Relaxed point defects in CuRhO2 (R-3m)

Each is one defect in a periodic cell, named by the atoms that it adds and removes. Nearby atoms may have rearranged, and its site needn't be the most stable one. Unless it was free, the lattice is the bulk crystal's, which may come from another functional.

O in place of one Cu atom (Cu17O37Rh18, charge +3), loosely relaxed in r2SCAN:
72
Lattice="-3.0855 -7.1257 5.6745 -7.7138 -0.8907 -5.6745 0 -8.9071 -5.6745" pbc="T T T"
O -7.751 -9.804 -9.355
Rh -6.21 -10.689 -8.512
Rh -7.739 -8.033 -8.503
O -7.743 -11.589 -7.495
O -6.182 -8.909 -7.495
O -3.115 -8.914 -7.504
O -7.746 -6.224 -7.508
Cu -9.333 -14.246 -5.677
Cu -7.751 -11.588 -5.672
Cu -4.638 -11.554 -5.677
Cu -9.26 -8.934 -5.677
Cu -6.172 -8.941 -5.668
Cu -3.179 -8.91 -5.677
Cu -7.742 -6.18 -5.678
Cu -4.639 -6.239 -5.676
Cu -6.169 -3.615 -5.667
O -9.27 -8.925 -3.853
O -6.183 -14.262 -3.846
O -9.292 -14.24 -3.81
O -7.73 -11.611 -3.85
O -4.646 -11.577 -3.846
O -1.55 -11.591 -3.847
O -6.185 -8.925 -3.844
O -3.108 -8.911 -3.85
O -7.731 -6.234 -3.844
O -4.646 -6.242 -3.846
O -1.56 -6.247 -3.848
O -6.198 -3.568 -3.841
O -3.119 -3.566 -3.845
Rh -7.73 -15.15 -2.848
Rh -9.277 -12.474 -2.827
Rh -6.181 -12.484 -2.838
Rh -3.109 -12.475 -2.848
Rh -7.73 -9.823 -2.843
Rh -4.648 -9.805 -2.83
Rh -1.568 -9.804 -2.843
Rh -9.286 -7.147 -2.84
Rh -6.189 -7.136 -2.846
Rh -3.108 -7.131 -2.835
Rh -7.73 -4.463 -2.829
Rh -4.656 -4.463 -2.835
Rh -1.57 -4.458 -2.847
Rh -3.108 -1.795 -2.832
O -7.715 -8.05 -1.868
O -9.291 -5.333 -1.87
O -7.729 -13.376 -1.833
O -4.637 -13.374 -1.826
O -9.278 -10.69 -1.816
O -6.194 -10.702 -1.827
O -3.115 -10.715 -1.827
O -4.659 -8.02 -1.829
O -1.572 -8.025 -1.825
O -6.194 -5.366 -1.823
O -3.108 -5.342 -1.83
O -4.655 -2.681 -1.833
O -1.562 -2.679 -1.825
Cu -4.651 -13.334 0.001
Cu -3.093 -10.786 -0.001
Cu -6.229 -10.691 0.001
Cu -7.722 -8.052 -0.004
Cu -4.689 -8.004 -0.007
O -9.289 -7.159 -0.009
Cu -6.141 -5.362 0.003
Cu -3.092 -5.342 -0.003
Cu -1.579 -2.757 0.001
O -3.1 -10.717 1.825
O -4.658 -8.037 1.819
O -3.108 -5.36 1.824
O -7.724 -8.047 1.865
Rh -3.103 -8.913 2.843
Rh -4.639 -6.258 2.851
O -3.107 -7.149 3.7

O in place of one Cu atom (Cu17O37Rh18, charge +2, atomic moments summing to 0.9 μB), loosely relaxed in r2SCAN:
72
Lattice="-3.0855 -7.1257 5.6745 -7.7138 -0.8907 -5.6745 0 -8.9071 -5.6745" pbc="T T T"
O -7.744 -9.807 -9.347
Rh -6.198 -10.696 -8.512
Rh -7.739 -8.029 -8.51
O -7.745 -11.591 -7.498
O -6.185 -8.913 -7.5
O -3.113 -8.916 -7.501
O -7.743 -6.231 -7.503
Cu -9.338 -14.235 -5.673
Cu -7.756 -11.589 -5.673
Cu -4.628 -11.571 -5.673
Cu -6.165 -8.935 -5.676
Cu -3.188 -8.91 -5.676
Cu -7.744 -6.192 -5.675
Cu -4.639 -6.243 -5.677
Cu -6.162 -3.625 -5.669
O -6.19 -14.261 -3.854
O -1.559 -11.592 -3.851
O -9.27 -8.919 -3.85
O -6.183 -8.921 -3.85
O -9.291 -14.228 -3.807
O -7.731 -11.604 -3.849
O -4.652 -11.576 -3.847
O -3.113 -8.913 -3.85
O -7.735 -6.238 -3.845
O -4.641 -6.24 -3.849
O -1.564 -6.247 -3.849
O -6.193 -3.573 -3.843
O -3.114 -3.568 -3.846
Rh -1.568 -9.806 -2.851
Rh -7.733 -15.15 -2.843
Rh -9.275 -12.473 -2.821
Rh -6.186 -12.485 -2.84
Rh -3.113 -12.474 -2.849
Rh -7.727 -9.817 -2.847
Rh -4.652 -9.805 -2.829
Rh -9.277 -7.14 -2.829
Rh -6.187 -7.133 -2.848
Rh -3.11 -7.133 -2.835
Rh -7.735 -4.464 -2.838
Rh -4.652 -4.464 -2.832
Rh -1.565 -4.464 -2.843
Rh -3.103 -1.801 -2.82
O -7.709 -8.054 -1.863
O -9.298 -5.325 -1.862
O -7.729 -13.375 -1.83
O -4.64 -13.372 -1.825
O -9.274 -10.683 -1.82
O -6.197 -10.702 -1.827
O -3.11 -10.713 -1.826
O -4.657 -8.02 -1.824
O -1.573 -8.03 -1.823
O -6.193 -5.36 -1.828
O -3.104 -5.349 -1.829
O -4.651 -2.686 -1.825
O -1.554 -2.69 -1.824
Cu -4.663 -13.326 0.001
Cu -3.085 -10.775 -0.002
Cu -6.229 -10.686 0.001
Cu -7.726 -8.066 0.002
Cu -4.679 -8.004 -0.001
Cu -1.552 -8.035 0
O -9.296 -7.155 -0.004
Cu -6.152 -5.352 -0.004
Cu -3.085 -5.35 -0.001
Cu -1.581 -2.759 -0.001
O -3.099 -10.715 1.824
O -4.66 -8.032 1.825
O -3.104 -5.36 1.827
O -7.712 -8.052 1.867
Rh -3.106 -8.919 2.839
Rh -4.654 -6.247 2.846
O -3.115 -7.146 3.667

O in place of one Rh atom (Cu18O37Rh17, charge +1, atomic moments summing to 1.9 μB), loosely relaxed in r2SCAN:
72
Lattice="-3.0855 -7.1257 5.6745 -7.7138 -0.8907 -5.6745 0 -8.9071 -5.6745" pbc="T T T"
O -7.719 -9.799 -9.552
Rh -6.173 -10.69 -8.541
Rh -7.706 -8.019 -8.542
O -3.082 -8.908 -7.55
O -7.723 -11.589 -7.535
O -6.168 -8.907 -7.526
O -7.69 -6.24 -7.546
Cu -9.256 -14.235 -5.717
Cu -7.73 -11.744 -5.713
Cu -4.615 -11.574 -5.735
Cu -3.074 -8.898 -5.725
Cu -0.062 -8.891 -5.702
Cu -6.031 -8.831 -5.705
Cu -4.614 -6.283 -5.705
Cu -7.733 -6.236 -5.725
Cu -6.187 -3.569 -5.708
O -6.18 -14.254 -3.897
O -9.249 -14.248 -3.884
O -7.712 -11.776 -3.919
O -4.63 -11.577 -3.916
O -3.084 -8.903 -3.898
O -9.436 -8.805 -3.914
O -6.006 -8.816 -3.913
O -4.629 -6.253 -3.885
O -7.721 -6.243 -3.903
O -1.529 -6.242 -3.888
O -3.039 -3.592 -3.85
O -6.204 -3.58 -3.846
Rh -7.715 -15.131 -2.86
Rh -9.235 -12.451 -2.879
Rh -6.176 -12.455 -2.886
Rh -3.09 -12.475 -2.894
Rh -4.642 -9.802 -2.888
Rh -1.55 -9.801 -2.876
Rh -9.256 -7.146 -2.884
Rh -6.185 -7.15 -2.884
Rh -3.08 -7.131 -2.883
Rh -7.728 -4.46 -2.873
Rh -4.626 -4.461 -2.882
Rh -1.523 -4.463 -2.873
Rh -3.079 -1.781 -2.891
O -4.626 -13.36 -1.877
O -3.089 -10.703 -1.881
O -4.629 -8.02 -1.866
O -1.544 -8.018 -1.858
O -9.283 -5.355 -1.874
O -6.176 -5.35 -1.879
O -3.077 -5.348 -1.878
O -4.618 -2.676 -1.883
O -1.538 -2.671 -1.883
O -7.704 -13.337 -1.849
O -9.576 -10.876 -1.793
O -5.884 -10.852 -1.826
O -7.728 -7.657 -1.805
Cu -3.083 -10.726 -0.056
O -7.647 -9.791 -0.068
Cu -3.068 -5.362 -0.054
Cu -6.199 -5.346 -0.051
Cu -1.542 -2.684 -0.052
Cu -4.604 -13.365 -0.045
Cu -6.061 -10.745 -0.035
Cu -4.571 -7.987 -0.045
Cu -7.734 -7.942 -0.031
Cu -1.672 -7.933 -0.034
O -3.073 -10.695 1.768
O -7.725 -7.97 1.831
O -4.611 -8.01 1.778
O -3.089 -5.358 1.773
O -1.543 -2.672 1.778
Rh -3.063 -8.911 2.79
Rh -4.632 -6.232 2.79
O -3.091 -7.133 3.821

O in place of one Rh atom (Cu18O37Rh17, charge -1, atomic moments summing to 1.9 μB), loosely relaxed in r2SCAN:
72
Lattice="-3.0855 -7.1257 5.6745 -7.7138 -0.8907 -5.6745 0 -8.9071 -5.6745" pbc="T T T"
O -7.715 -9.799 -9.555
Rh -6.172 -10.692 -8.542
Rh -7.701 -8.016 -8.54
O -7.721 -11.592 -7.532
O -6.168 -8.908 -7.521
O -3.076 -8.916 -7.546
O -7.698 -6.246 -7.534
Cu -9.226 -14.261 -5.715
Cu -7.731 -11.747 -5.709
Cu -4.615 -11.571 -5.736
Cu -3.068 -8.897 -5.724
Cu -6.03 -8.84 -5.701
Cu -4.607 -6.271 -5.712
Cu -7.723 -6.228 -5.715
Cu -6.186 -3.565 -5.722
O -9.238 -14.259 -3.883
O -6.185 -14.256 -3.894
O -7.714 -11.728 -3.92
O -4.622 -11.576 -3.918
O -3.075 -8.905 -3.902
O -9.406 -8.831 -3.928
O -6.039 -8.839 -3.914
O -4.622 -6.253 -3.894
O -7.724 -6.238 -3.896
O -1.525 -6.246 -3.89
O -3.038 -3.602 -3.851
O -6.212 -3.585 -3.849
Rh -7.714 -15.129 -2.85
Rh -9.246 -12.452 -2.883
Rh -6.181 -12.45 -2.894
Rh -3.09 -12.479 -2.89
Rh -4.638 -9.799 -2.892
Rh -1.544 -9.802 -2.875
Rh -9.264 -7.15 -2.891
Rh -6.184 -7.146 -2.884
Rh -3.079 -7.134 -2.889
Rh -7.727 -4.461 -2.866
Rh -4.63 -4.466 -2.885
Rh -1.527 -4.468 -2.868
Rh -3.081 -1.784 -2.896
O -4.625 -13.367 -1.877
O -7.705 -13.328 -1.855
O -3.078 -10.705 -1.878
O -4.626 -8.016 -1.873
O -1.544 -8.016 -1.865
O -9.285 -5.356 -1.871
O -3.084 -5.355 -1.876
O -6.177 -5.347 -1.875
O -4.621 -2.679 -1.882
O -1.552 -2.683 -1.875
O -5.834 -10.883 -1.798
O -9.546 -10.849 -1.812
O -7.734 -7.661 -1.807
Cu -3.083 -10.725 -0.054
Cu -4.573 -7.964 -0.053
Cu -3.076 -5.383 -0.052
Cu -3.131 -16.015 -0.033
Cu -4.596 -13.368 -0.046
Cu -6.091 -10.738 -0.038
O -7.64 -9.748 -0.029
Cu -7.739 -7.896 -0.031
Cu -1.693 -7.929 -0.043
Cu -6.229 -5.362 -0.048
Cu -1.536 -2.693 -0.047
O -3.089 -10.699 1.769
O -7.728 -7.954 1.836
O -4.628 -8.002 1.767
O -3.099 -5.356 1.77
O -1.543 -2.674 1.781
Rh -3.079 -8.912 2.782
Rh -4.633 -6.236 2.787
O -3.096 -7.135 3.814

O in place of one Rh atom (Cu18O37Rh17, charge -3, atomic moments summing to 1.9 μB), loosely relaxed in r2SCAN:
72
Lattice="-3.0855 -7.1257 5.6745 -7.7138 -0.8907 -5.6745 0 -8.9071 -5.6745" pbc="T T T"
O -7.703 -9.777 -9.543
Rh -6.174 -10.671 -8.525
Rh -7.698 -7.98 -8.536
O -7.722 -11.578 -7.512
O -6.145 -8.86 -7.532
O -3.093 -8.866 -7.545
O -7.711 -6.21 -7.519
Cu -9.203 -14.228 -5.714
Cu -7.715 -11.779 -5.694
Cu -4.639 -11.611 -5.726
Cu -3.128 -8.769 -5.718
Cu -5.963 -8.728 -5.714
Cu -4.617 -6.346 -5.722
Cu -7.758 -6.21 -5.697
O -4.638 -4.46 -5.734
Cu -6.325 -3.568 -5.737
O -9.255 -14.22 -3.889
O -6.161 -14.221 -3.897
O -7.709 -11.665 -3.916
O -4.62 -11.56 -3.91
O -1.534 -11.547 -3.883
O -3.042 -8.857 -3.899
O -9.36 -8.822 -3.934
O -6.057 -8.823 -3.937
O -4.622 -6.284 -3.857
O -7.72 -6.225 -3.877
O -1.53 -6.208 -3.878
O -6.22 -3.515 -3.861
O -3.037 -3.521 -3.865
Rh -7.71 -15.118 -2.91
Rh -3.083 -12.454 -2.883
Rh -9.237 -12.407 -2.87
Rh -6.179 -12.41 -2.878
Rh -4.634 -9.774 -2.909
Rh -1.539 -9.774 -2.858
Rh -9.249 -7.137 -2.872
Rh -6.191 -7.146 -2.863
Rh -3.076 -7.111 -2.866
Rh -7.719 -4.438 -2.863
Rh -4.634 -4.449 -2.909
Rh -1.531 -4.423 -2.857
Rh -3.077 -1.755 -2.875
O -7.703 -13.388 -1.913
O -4.609 -13.327 -1.858
O -9.391 -10.669 -1.875
O -6.033 -10.679 -1.879
O -3.086 -10.68 -1.867
O -4.619 -8.013 -1.871
O -1.526 -7.988 -1.85
O -9.264 -5.327 -1.862
O -6.172 -5.32 -1.872
O -3.098 -5.314 -1.872
O -4.622 -2.679 -1.874
O -1.535 -2.646 -1.855
O -7.733 -7.889 -1.82
Cu -6.03 -10.72 -0.066
Cu -4.585 -13.301 -0.033
Cu -3.158 -10.705 -0.039
Cu -10.769 -8.046 -0.027
Cu -4.608 -7.994 -0.049
Cu -1.687 -7.883 -0.035
Cu -7.756 -7.837 -0.039
Cu -3.089 -5.364 -0.047
Cu -6.224 -5.293 -0.046
Cu -1.437 -2.654 -0.033
O -3.091 -10.669 1.786
O -7.725 -8.017 1.783
O -4.661 -7.963 1.771
O -3.094 -5.328 1.777
Rh -3.073 -8.872 2.771
Rh -4.63 -6.201 2.796
O -3.095 -7.112 3.819

O in place of one Rh atom (Cu18O37Rh17, charge +2, atomic moments summing to 2.9 μB), relaxed in r2SCAN:
72
Lattice="-3.0855 -7.1257 5.6745 -7.7138 -0.8907 -5.6745 0 -8.9071 -5.6745" pbc="T T T"
O -7.719 -9.799 -9.552
Rh -6.174 -10.687 -8.544
Rh -7.707 -8.017 -8.549
O -7.689 -6.238 -7.551
O -7.721 -11.594 -7.538
O -6.169 -8.904 -7.53
O -3.081 -8.903 -7.548
Cu -9.236 -14.236 -5.723
Cu -7.726 -11.747 -5.715
Cu -4.609 -11.574 -5.737
Cu -3.067 -8.901 -5.722
Cu -0.061 -8.893 -5.701
Cu -6.051 -8.842 -5.706
Cu -4.612 -6.279 -5.703
Cu -7.737 -6.238 -5.729
Cu -6.221 -3.585 -5.698
O -6.172 -14.252 -3.895
O -9.247 -14.246 -3.889
O -7.71 -11.79 -3.921
O -4.631 -11.576 -3.916
O -3.083 -8.907 -3.893
O -9.443 -8.801 -3.919
O -5.989 -8.804 -3.913
O -7.721 -6.251 -3.906
O -4.631 -6.255 -3.882
O -1.533 -6.242 -3.892
O -6.2 -3.58 -3.841
O -3.044 -3.586 -3.847
Rh -7.711 -15.13 -2.866
Rh -9.233 -12.452 -2.876
Rh -6.181 -12.45 -2.89
Rh -3.09 -12.473 -2.893
Rh -4.645 -9.797 -2.889
Rh -1.546 -9.801 -2.876
Rh -9.258 -7.151 -2.882
Rh -6.183 -7.153 -2.878
Rh -3.079 -7.132 -2.881
Rh -7.724 -4.465 -2.881
Rh -4.623 -4.463 -2.882
Rh -1.523 -4.461 -2.88
Rh -3.074 -1.778 -2.887
O -4.631 -13.355 -1.884
O -3.097 -10.697 -1.885
O -4.629 -8.021 -1.86
O -1.54 -8.017 -1.862
O -9.274 -5.353 -1.879
O -6.172 -5.354 -1.879
O -3.075 -5.346 -1.88
O -4.618 -2.674 -1.884
O -1.534 -2.67 -1.884
O -7.705 -13.34 -1.847
O -9.574 -10.875 -1.789
O -5.865 -10.865 -1.808
O -7.728 -7.668 -1.803
Cu -4.613 -13.361 -0.05
Cu -3.085 -10.721 -0.058
O -7.699 -9.787 -0.069
Cu -3.063 -5.36 -0.054
Cu -6.188 -5.347 -0.051
Cu -1.54 -2.685 -0.052
Cu -6.101 -10.724 -0.031
Cu -4.569 -7.994 -0.039
Cu -7.737 -7.939 -0.027
Cu -1.669 -7.932 -0.039
O -3.068 -10.692 1.768
O -7.721 -7.973 1.834
O -4.607 -8.013 1.784
O -3.082 -5.355 1.774
O -1.54 -2.674 1.779
Rh -3.057 -8.906 2.794
Rh -4.626 -6.234 2.793
O -3.089 -7.132 3.824

O in place of one Rh atom (Cu18O37Rh17, charge -2, atomic moments summing to 1 μB), loosely relaxed in r2SCAN:
72
Lattice="-3.0855 -7.1257 5.6745 -7.7138 -0.8907 -5.6745 0 -8.9071 -5.6745" pbc="T T T"
O -7.713 -9.799 -9.558
Rh -6.17 -10.691 -8.545
Rh -7.699 -8.018 -8.537
O -7.717 -11.593 -7.531
O -6.165 -8.91 -7.517
O -3.075 -8.916 -7.545
O -7.693 -6.25 -7.533
Cu -9.219 -14.268 -5.711
Cu -7.726 -11.737 -5.707
Cu -4.616 -11.57 -5.737
Cu -3.072 -8.887 -5.724
Cu -6.031 -8.846 -5.695
Cu -4.6 -6.266 -5.715
Cu -7.721 -6.229 -5.713
Cu -6.176 -3.576 -5.721
O -9.239 -14.263 -3.88
O -6.19 -14.266 -3.9
O -7.711 -11.699 -3.92
O -4.617 -11.581 -3.921
O -9.365 -8.855 -3.925
O -6.075 -8.866 -3.911
O -3.066 -8.899 -3.905
O -7.724 -6.237 -3.895
O -4.614 -6.25 -3.898
O -1.519 -6.243 -3.89
O -3.035 -3.604 -3.854
O -6.211 -3.592 -3.847
Rh -9.24 -12.451 -2.887
Rh -6.175 -12.455 -2.902
Rh -3.089 -12.48 -2.89
Rh -4.632 -9.804 -2.899
Rh -1.543 -9.803 -2.873
Rh -6.18 -7.151 -2.893
Rh -9.266 -7.148 -2.892
Rh -3.075 -7.134 -2.889
Rh -7.727 -4.465 -2.864
Rh -4.626 -4.467 -2.885
Rh -1.527 -4.468 -2.861
Rh -3.08 -1.786 -2.898
Rh -7.712 -15.126 -2.844
O -4.622 -13.369 -1.877
O -7.701 -13.322 -1.857
O -3.072 -10.707 -1.875
O -4.621 -8.019 -1.882
O -1.544 -8.018 -1.861
O -9.286 -5.354 -1.866
O -3.083 -5.357 -1.873
O -6.175 -5.349 -1.878
O -4.62 -2.678 -1.883
O -1.556 -2.681 -1.873
O -9.545 -10.854 -1.804
O -5.868 -10.869 -1.808
O -7.729 -7.683 -1.808
Cu -3.089 -10.726 -0.051
Cu -4.566 -7.963 -0.06
Cu -6.247 -5.372 -0.053
Cu -3.08 -5.402 -0.05
Cu -3.127 -16.013 -0.036
Cu -4.597 -13.357 -0.047
Cu -6.126 -10.733 -0.048
O -7.673 -9.709 0.004
Cu -7.745 -7.86 -0.028
Cu -1.694 -7.931 -0.037
Cu -1.536 -2.694 -0.047
O -3.091 -10.7 1.773
O -4.63 -8.003 1.761
O -7.726 -7.943 1.84
O -3.105 -5.357 1.768
O -1.541 -2.674 1.78
Rh -3.077 -8.908 2.779
Rh -4.635 -6.237 2.784
O -3.098 -7.133 3.811

O in place of one Rh atom (Cu18O37Rh17, charge -4, atomic moments summing to 1 μB), loosely relaxed in r2SCAN:
72
Lattice="-3.0855 -7.1257 5.6745 -7.7138 -0.8907 -5.6745 0 -8.9071 -5.6745" pbc="T T T"
O -7.694 -9.773 -9.544
Rh -6.174 -10.672 -8.521
Rh -7.691 -7.975 -8.536
O -3.096 -8.869 -7.552
O -7.721 -11.583 -7.505
O -6.137 -8.853 -7.535
O -7.702 -6.208 -7.514
Cu -9.204 -14.221 -5.71
Cu -7.716 -11.779 -5.688
Cu -4.629 -11.613 -5.729
Cu -5.957 -8.718 -5.717
Cu -3.135 -8.744 -5.721
Cu -4.578 -6.342 -5.718
Cu -7.74 -6.204 -5.694
O -4.722 -4.452 -5.713
Cu -6.359 -3.537 -5.736
O -9.251 -14.208 -3.887
O -6.159 -14.222 -3.908
O -7.707 -11.655 -3.913
O -4.61 -11.566 -3.917
O -1.533 -11.55 -3.883
O -3.029 -8.852 -3.901
O -9.359 -8.82 -3.937
O -6.063 -8.83 -3.94
O -7.72 -6.227 -3.874
O -1.529 -6.203 -3.869
O -6.234 -3.506 -3.856
O -3.03 -3.534 -3.863
O -4.602 -6.295 -3.85
Rh -7.705 -15.116 -2.918
Rh -3.081 -12.454 -2.881
Rh -9.231 -12.398 -2.857
Rh -6.174 -12.411 -2.883
Rh -4.629 -9.78 -2.919
Rh -1.533 -9.774 -2.86
Rh -6.184 -7.152 -2.867
Rh -9.249 -7.137 -2.872
Rh -3.07 -7.113 -2.857
Rh -4.633 -4.451 -2.921
Rh -7.72 -4.44 -2.86
Rh -3.081 -1.762 -2.881
Rh -1.531 -4.42 -2.848
O -7.685 -13.392 -1.912
O -4.609 -13.328 -1.859
O -9.401 -10.653 -1.876
O -6.01 -10.691 -1.876
O -3.081 -10.678 -1.87
O -4.617 -8.022 -1.875
O -9.265 -5.33 -1.857
O -6.17 -5.324 -1.876
O -3.106 -5.312 -1.866
O -4.623 -2.686 -1.875
O -1.535 -2.639 -1.855
O -1.511 -7.991 -1.849
O -7.732 -7.893 -1.826
Cu -6.039 -10.755 -0.065
Cu -4.616 -8.014 -0.054
Cu -6.223 -5.297 -0.053
Cu -4.613 -13.279 -0.029
Cu -3.214 -10.705 -0.037
Cu -10.76 -8.061 -0.03
Cu -7.761 -7.858 -0.044
Cu -1.682 -7.877 -0.037
Cu -3.094 -5.366 -0.045
Cu -1.421 -2.646 -0.034
O -3.089 -10.673 1.794
O -7.731 -8.024 1.78
O -4.669 -7.961 1.766
O -3.093 -5.329 1.777
Rh -3.078 -8.869 2.762
Rh -4.634 -6.203 2.793
O -3.099 -7.11 3.815

Cu in place of one O atom (Cu19O35Rh18, charge +1), relaxed in r2SCAN:
72
Lattice="-3.0855 -7.1257 5.6745 -7.7138 -0.8907 -5.6745 0 -8.9071 -5.6745" pbc="T T T"
Rh -7.712 -8.116 -8.588
Rh -6.213 -10.659 -8.503
O -7.711 -11.571 -7.494
O -6.215 -8.922 -7.521
O -3.071 -8.905 -7.48
O -7.713 -6.278 -7.521
Cu -9.178 -14.174 -5.664
Cu -4.626 -11.561 -5.664
Cu -7.724 -11.536 -5.662
Cu -9.19 -8.916 -5.675
Cu -6.278 -8.93 -5.677
Cu -3.001 -8.902 -5.656
Cu -7.723 -6.263 -5.684
Cu -4.609 -6.189 -5.653
Cu -6.1 -3.684 -5.669
Cu -7.702 -2.036 -4.813
O -1.566 -6.231 -3.851
O -6.19 -14.252 -3.826
O -9.223 -14.247 -3.844
O -7.727 -11.561 -3.835
O -4.627 -11.567 -3.84
O -1.536 -11.607 -3.835
O -9.26 -8.898 -3.834
O -6.184 -8.907 -3.843
O -3.071 -8.898 -3.833
O -7.707 -6.233 -3.846
O -4.616 -6.233 -3.821
O -6.161 -3.597 -3.831
O -3.083 -3.562 -3.833
Rh -7.713 -15.137 -2.81
Rh -9.262 -12.475 -2.83
Rh -6.182 -12.456 -2.835
Rh -3.092 -12.456 -2.822
Rh -7.719 -9.788 -2.817
Rh -4.623 -9.787 -2.832
Rh -1.489 -9.766 -2.834
Rh -9.262 -7.116 -2.829
Rh -6.171 -7.126 -2.823
Rh -3.08 -7.128 -2.821
Rh -7.706 -4.472 -2.811
Rh -4.617 -4.455 -2.81
Rh -1.536 -4.462 -2.835
Rh -3.087 -1.776 -2.826
O -1.503 -8.027 -1.852
O -7.716 -13.345 -1.808
O -4.644 -13.333 -1.82
O -9.257 -10.699 -1.812
O -6.168 -10.681 -1.82
O -3.088 -10.671 -1.816
O -7.724 -8.003 -1.811
O -4.627 -8.013 -1.806
O -6.165 -5.354 -1.805
O -9.26 -5.329 -1.813
O -3.07 -5.346 -1.811
O -4.624 -2.663 -1.815
O -1.548 -2.681 -1.82
Cu -3.1 -15.132 -0.021
Cu -4.708 -13.269 0.005
Cu -6.156 -10.718 0.01
Cu -3.085 -10.658 0.012
Cu -7.746 -7.982 0.019
Cu -4.627 -8.001 0.023
Cu -6.208 -5.371 0.021
Cu -3.064 -5.324 0.014
Cu -1.607 -2.774 0
O -3.084 -10.666 1.842
O -7.717 -7.999 1.85
O -3.087 -5.325 1.839
O -4.619 -8.005 1.852
Rh -3.086 -8.889 2.872
Rh -4.627 -6.223 2.851
O -3.086 -7.06 3.896

Cu in place of one O atom (Cu19O35Rh18, charge -1), loosely relaxed in r2SCAN:
72
Lattice="-3.0855 -7.1257 5.6745 -7.7138 -0.8907 -5.6745 0 -8.9071 -5.6745" pbc="T T T"
Rh -7.708 -8.397 -8.934
Rh -6.177 -10.713 -8.496
O -6.25 -8.945 -7.564
O -7.707 -11.592 -7.497
O -3.081 -8.929 -7.487
O -7.703 -6.12 -7.419
Cu -9.162 -14.211 -5.651
Cu -7.721 -11.549 -5.672
Cu -9.191 -8.963 -5.71
Cu -6.292 -8.958 -5.721
Cu -2.995 -8.935 -5.657
Cu -4.609 -6.222 -5.65
Cu -6.153 -3.668 -5.654
Cu -4.567 -11.626 -5.648
Cu -7.695 -6.066 -5.635
Cu -7.716 -1.955 -4.754
O -9.263 -8.914 -3.865
O -6.181 -8.923 -3.878
O -6.211 -14.269 -3.824
O -9.234 -14.226 -3.833
O -7.725 -11.58 -3.85
O -4.638 -11.611 -3.829
O -3.083 -8.938 -3.829
O -4.606 -6.272 -3.821
O -7.689 -6.245 -3.819
O -1.551 -6.223 -3.843
O -6.137 -3.649 -3.813
O -3.076 -3.593 -3.843
Rh -7.741 -15.16 -2.811
Rh -9.278 -12.477 -2.801
Rh -6.202 -12.481 -2.831
Rh -3.109 -12.495 -2.8
Rh -7.722 -9.805 -2.84
Rh -4.636 -9.82 -2.839
Rh -1.524 -9.821 -2.821
Rh -6.158 -7.155 -2.824
Rh -3.05 -7.156 -2.823
Rh -9.259 -7.135 -2.845
Rh -7.699 -4.495 -2.795
Rh -4.592 -4.495 -2.806
Rh -1.507 -4.473 -2.802
Rh -3.075 -1.807 -2.829
O -1.475 -8.054 -1.877
O -7.733 -13.37 -1.802
O -4.68 -13.369 -1.811
O -9.25 -10.681 -1.805
O -6.187 -10.699 -1.826
O -3.161 -10.731 -1.779
O -4.611 -8.051 -1.818
O -7.726 -8.025 -1.82
O -9.255 -5.36 -1.802
O -6.148 -5.386 -1.794
O -3.042 -5.378 -1.804
O -4.556 -2.731 -1.787
O -1.539 -2.681 -1.806
Cu -3.102 -15.138 -0.096
Cu -4.733 -13.298 0.017
Cu -6.162 -10.739 0.004
Cu -3.141 -10.673 0.035
Cu -4.585 -8.061 0.009
Cu -7.783 -8.017 0.016
Cu -6.23 -5.377 0.027
Cu -3.047 -5.324 0.014
Cu -1.569 -2.794 0.023
O -7.705 -8.037 1.849
O -4.617 -8.025 1.833
O -3.092 -5.346 1.834
O -3.083 -10.669 1.858
O -1.558 -2.758 1.867
Rh -4.644 -6.245 2.836
Rh -3.084 -8.897 2.866
O -3.092 -7.071 3.85

Cu in place of one O atom (Cu19O35Rh18, charge -3), loosely relaxed in r2SCAN:
72
Lattice="-3.0855 -7.1257 5.6745 -7.7138 -0.8907 -5.6745 0 -8.9071 -5.6745" pbc="T T T"
Rh -7.707 -8.715 -9.347
Rh -6.146 -10.594 -8.482
O -7.708 -11.497 -7.49
O -3.032 -8.917 -7.486
O -6.111 -8.908 -7.437
O -7.701 -6.168 -7.425
Cu -7.709 -11.511 -5.669
Cu -6.1 -3.692 -5.661
Cu -9.245 -14.328 -5.636
Cu -4.504 -11.665 -5.619
Cu -6.133 -8.959 -5.649
Cu -2.901 -8.902 -5.644
Cu -4.639 -6.193 -5.647
Cu -7.692 -6.036 -5.644
Cu -7.678 -2.095 -4.769
O -9.257 -8.919 -3.862
O -9.215 -14.268 -3.809
O -6.203 -14.236 -3.841
O -7.727 -11.579 -3.845
O -4.639 -11.596 -3.808
O -1.57 -11.59 -3.799
O -6.185 -8.899 -3.827
O -3.133 -8.909 -3.816
O -7.684 -6.176 -3.821
O -4.646 -6.238 -3.829
O -1.578 -6.243 -3.817
O -6.137 -3.562 -3.816
O -3.063 -3.589 -3.825
Rh -9.246 -7.113 -2.88
Rh -7.721 -15.145 -2.783
Rh -9.28 -12.517 -2.806
Rh -6.198 -12.476 -2.821
Rh -3.107 -12.475 -2.791
Rh -7.73 -9.804 -2.825
Rh -4.65 -9.81 -2.807
Rh -1.551 -9.71 -2.818
Rh -6.179 -7.118 -2.814
Rh -3.079 -7.132 -2.809
Rh -4.6 -4.462 -2.805
Rh -1.51 -4.509 -2.79
Rh -7.706 -4.419 -2.782
Rh -3.055 -1.806 -2.809
O -7.724 -13.359 -1.793
O -4.672 -13.38 -1.818
O -9.251 -10.712 -1.817
O -6.204 -10.7 -1.8
O -7.744 -8.01 -1.811
O -4.654 -8.032 -1.81
O -1.595 -8.01 -1.794
O -3.073 -5.365 -1.801
O -9.244 -5.345 -1.809
O -6.162 -5.334 -1.798
O -1.518 -2.7 -1.806
O -3.205 -10.762 -1.737
O -4.5 -2.75 -1.744
Cu -3.143 -15.347 -0.255
Cu -4.669 -13.389 0.032
Cu -6.169 -10.746 0.027
Cu -4.6 -8.073 0.002
Cu -1.62 -8.094 -0.008
Cu -7.848 -7.987 0.034
Cu -6.209 -5.312 0.018
Cu -3.052 -5.279 0.005
Cu -1.598 -2.788 0.026
Cu -3.21 -10.761 0.061
O -4.617 -8.039 1.814
O -3.076 -5.315 1.811
O -3.092 -10.726 1.871
O -7.654 -8.008 1.865
Rh -3.078 -8.927 2.839
Rh -4.637 -6.237 2.788
O -3.081 -7.104 3.711
